Relaxed surfaces of MoMgB4 (Cmcm)

Miller indices refer to the conventional cell with roughly a = 6.6 Å, b = 6.1 Å, c = 5.3 Å. A slab's termination, or an adsorbate's site, needn't be the most stable one. Unless it was free, the lattice is the bulk crystal's, which may come from another functional.

A (110) slab (16 B, 4 Mg and 4 Mo atoms), relaxed in r2SCAN:
24
Lattice="4.5195 0 0 0 5.2098 0 0 0 22.459" pbc="T T F"
Mg 2.488 1.302 7.122
B 0.176 0.48 7.432
B 0.176 2.125 7.432
B 1.308 3.037 8.299
B 1.308 4.778 8.299
Mo 3.598 3.907 8.488
B 2.32 0.436 9.509
B 2.32 2.169 9.509
Mo 0.056 1.302 9.623
B 3.342 3.028 10.625
Mg 1.089 3.907 10.645
B 3.342 4.787 10.625
B 4.338 0.423 11.835
Mg 2.071 1.302 11.814
B 4.338 2.182 11.835
Mo 3.105 3.907 12.836
B 0.841 3.041 12.95
B 0.841 4.774 12.95
Mo 4.083 1.302 13.971
B 1.852 0.432 14.16
B 1.852 2.173 14.16
B 2.984 3.085 15.027
B 2.984 4.73 15.027
Mg 0.672 3.907 15.337

A (110) slab with H added as an adsorbate (32 B, 1 H, 8 Mg and 8 Mo atoms), relaxed in r2SCAN with the first 24 atoms held:
49
Lattice="4.5195 5.2098 0 -4.5195 5.2098 0 0 0 22.459" pbc="T T F"
Mg -2.031 6.512 5.872
Mg 2.488 6.512 5.872
B 0.176 0.48 6.182
B 0.176 2.125 6.182
B 0.176 5.69 6.182
B 0.176 7.335 6.182
B 1.308 3.037 7.049
B -3.211 4.778 7.049
B 1.308 4.778 7.049
B 1.308 8.247 7.049
Mo -0.922 3.907 7.238
Mo -0.922 9.117 7.238
B -2.2 5.646 8.259
B 2.32 5.646 8.259
B -2.2 7.378 8.259
B 2.32 7.378 8.259
Mo 0.056 1.302 8.373
Mo 0.056 6.512 8.373
B -1.177 3.028 9.375
Mg 1.089 3.907 9.395
B -1.177 4.787 9.375
B 3.342 4.787 9.375
B -1.177 8.237 9.375
Mg 1.089 9.117 9.395
B -0.184 0.42 10.584
B -0.183 2.186 10.586
B -0.166 5.623 10.57
Mg -2.445 6.514 10.556
Mg 2.075 6.509 10.565
B -0.171 7.391 10.576
Mo -1.412 3.922 11.582
Mo 3.123 3.886 11.607
B 0.842 3.039 11.696
B -3.674 4.777 11.688
B 0.843 4.781 11.689
B 0.843 8.244 11.702
Mo -0.444 1.301 12.725
Mo -0.438 6.481 12.706
B 1.838 2.192 12.898
B 1.857 5.625 12.912
B -2.664 5.653 12.893
B 1.841 7.379 12.914
B -1.558 3.079 13.779
B -1.537 4.729 13.752
B 2.989 4.76 13.796
B -1.591 8.301 13.834
Mg 0.684 9.198 14.048
Mg 0.652 3.911 14.073
H -0.697 7.532 14.398

A (110) slab with N added as an adsorbate (32 B, 8 Mg, 8 Mo and 1 N atoms), relaxed in r2SCAN with the first 24 atoms held:
49
Lattice="4.5195 5.2098 0 -4.5195 5.2098 0 0 0 22.459" pbc="T T F"
Mg -2.031 6.512 5.872
Mg 2.488 6.512 5.872
B 0.176 0.48 6.182
B 0.176 2.125 6.182
B 0.176 5.69 6.182
B 0.176 7.335 6.182
B 1.308 3.037 7.049
B -3.211 4.778 7.049
B 1.308 4.778 7.049
B 1.308 8.247 7.049
Mo -0.922 3.907 7.238
Mo -0.922 9.117 7.238
B -2.2 5.646 8.259
B 2.32 5.646 8.259
B -2.2 7.378 8.259
B 2.32 7.378 8.259
Mo 0.056 1.302 8.373
Mo 0.056 6.512 8.373
B -1.177 3.028 9.375
Mg 1.089 3.907 9.395
B -1.177 4.787 9.375
B 3.342 4.787 9.375
B -1.177 8.237 9.375
Mg 1.089 9.117 9.395
B -0.184 0.42 10.587
B -0.17 2.185 10.561
B -0.17 5.63 10.561
Mg -2.445 6.499 10.567
Mg 2.075 6.525 10.567
B -0.184 7.394 10.587
Mo -1.391 3.907 11.592
Mo 3.084 3.907 11.58
B 0.858 3.044 11.66
B -3.689 4.767 11.736
B 0.858 4.771 11.66
B 0.83 8.257 11.736
Mo -0.401 1.35 12.7
Mo -0.401 6.464 12.7
B 1.861 2.187 12.877
B -2.647 5.643 12.919
B 1.862 5.627 12.876
B 1.873 7.382 12.919
B -1.509 3.082 13.775
B -1.51 4.732 13.775
B 3.044 4.997 13.911
B -1.478 8.031 13.913
Mg 0.691 3.907 14.053
Mg 0.799 9.117 14.203
N 3.322 3.909 14.785

A (110) slab with N added as an adsorbate (32 B, 8 Mg, 8 Mo and 1 N atoms), relaxed in r2SCAN with the first 24 atoms held:
49
Lattice="4.5195 5.2098 0 -4.5195 5.2098 0 0 0 22.459" pbc="T T F"
Mg -2.031 6.512 5.872
Mg 2.488 6.512 5.872
B 0.176 0.48 6.182
B 0.176 2.125 6.182
B 0.176 5.69 6.182
B 0.176 7.335 6.182
B 1.308 3.037 7.049
B -3.211 4.778 7.049
B 1.308 4.778 7.049
B 1.308 8.247 7.049
Mo -0.922 3.907 7.238
Mo -0.922 9.117 7.238
B -2.2 5.646 8.259
B 2.32 5.646 8.259
B -2.2 7.378 8.259
B 2.32 7.378 8.259
Mo 0.056 1.302 8.373
Mo 0.056 6.512 8.373
B -1.177 3.028 9.375
Mg 1.089 3.907 9.395
B -1.177 4.787 9.375
B 3.342 4.787 9.375
B -1.177 8.237 9.375
Mg 1.089 9.117 9.395
Mg 2.074 6.514 10.544
B -0.169 0.417 10.573
B -0.184 2.182 10.595
B -0.181 5.635 10.588
Mg -2.436 6.514 10.556
B -0.171 7.383 10.559
Mo 3.132 3.903 11.549
Mo -1.43 3.893 11.609
B 0.847 3.045 11.72
B -3.669 4.764 11.687
B 0.853 4.772 11.705
B 0.828 8.229 11.681
Mo -0.433 1.301 12.709
B 1.913 5.629 12.83
Mo -0.43 6.49 12.817
B 1.862 2.145 12.91
B -2.706 5.619 12.884
B 1.862 7.388 12.874
B -1.598 8.338 13.731
B -1.567 3.024 13.796
B 2.993 4.741 13.756
B -1.58 4.737 13.971
Mg 0.658 9.094 14.069
Mg 0.699 3.881 14.192
N -0.497 5.523 14.5
